Relaxed structures: HfSeS on PtSTe

In the stack, the two sheets are strained by up to about 3% to share a cell.

The stack (Hf7Pt7S14Se7Te7), relaxed in r2SCAN+rVV10:
42
Lattice="9.8493 0 0 -4.9247 8.5297 0 0 0 23.2284" pbc="T T F"
S 4.223 0.813 6.983
S 0.7 2.031 6.983
S 7.034 3.252 6.982
S 3.517 4.465 6.982
S 0.001 5.687 6.983
S -3.516 6.907 6.984
S 2.816 8.121 6.983
Pt 0 0 8.209
Pt 6.332 1.218 8.204
Pt 2.812 2.437 8.205
Pt -0.704 3.658 8.205
Pt 5.629 4.875 8.206
Pt 2.111 6.09 8.205
Pt -1.405 7.311 8.206
Te 2.113 0.403 9.676
Te 8.444 1.631 9.672
Te 4.922 2.842 9.662
Te 1.404 4.061 9.677
Te -2.111 5.282 9.675
Te 4.218 6.498 9.677
Te 0.709 7.715 9.672
S 1.717 1.797 13.247
S -1.095 4.229 13.245
S 2.422 5.453 13.244
S 5.94 6.67 13.243
S 8.046 0.571 13.25
S 5.238 3.015 13.261
S -0.399 7.889 13.251
Hf 0.31 0.17 14.622
Hf 3.827 1.387 14.625
Hf 7.346 2.608 14.625
Hf 1.013 3.825 14.622
Hf 4.531 5.045 14.624
Hf -1.801 6.263 14.623
Hf 1.718 7.48 14.624
Se 5.939 0.981 16.213
Se -0.393 2.201 16.214
Se 3.123 3.42 16.213
Se 6.643 4.64 16.214
Se 0.309 5.856 16.213
Se 3.828 7.074 16.214
Se -2.505 8.294 16.214
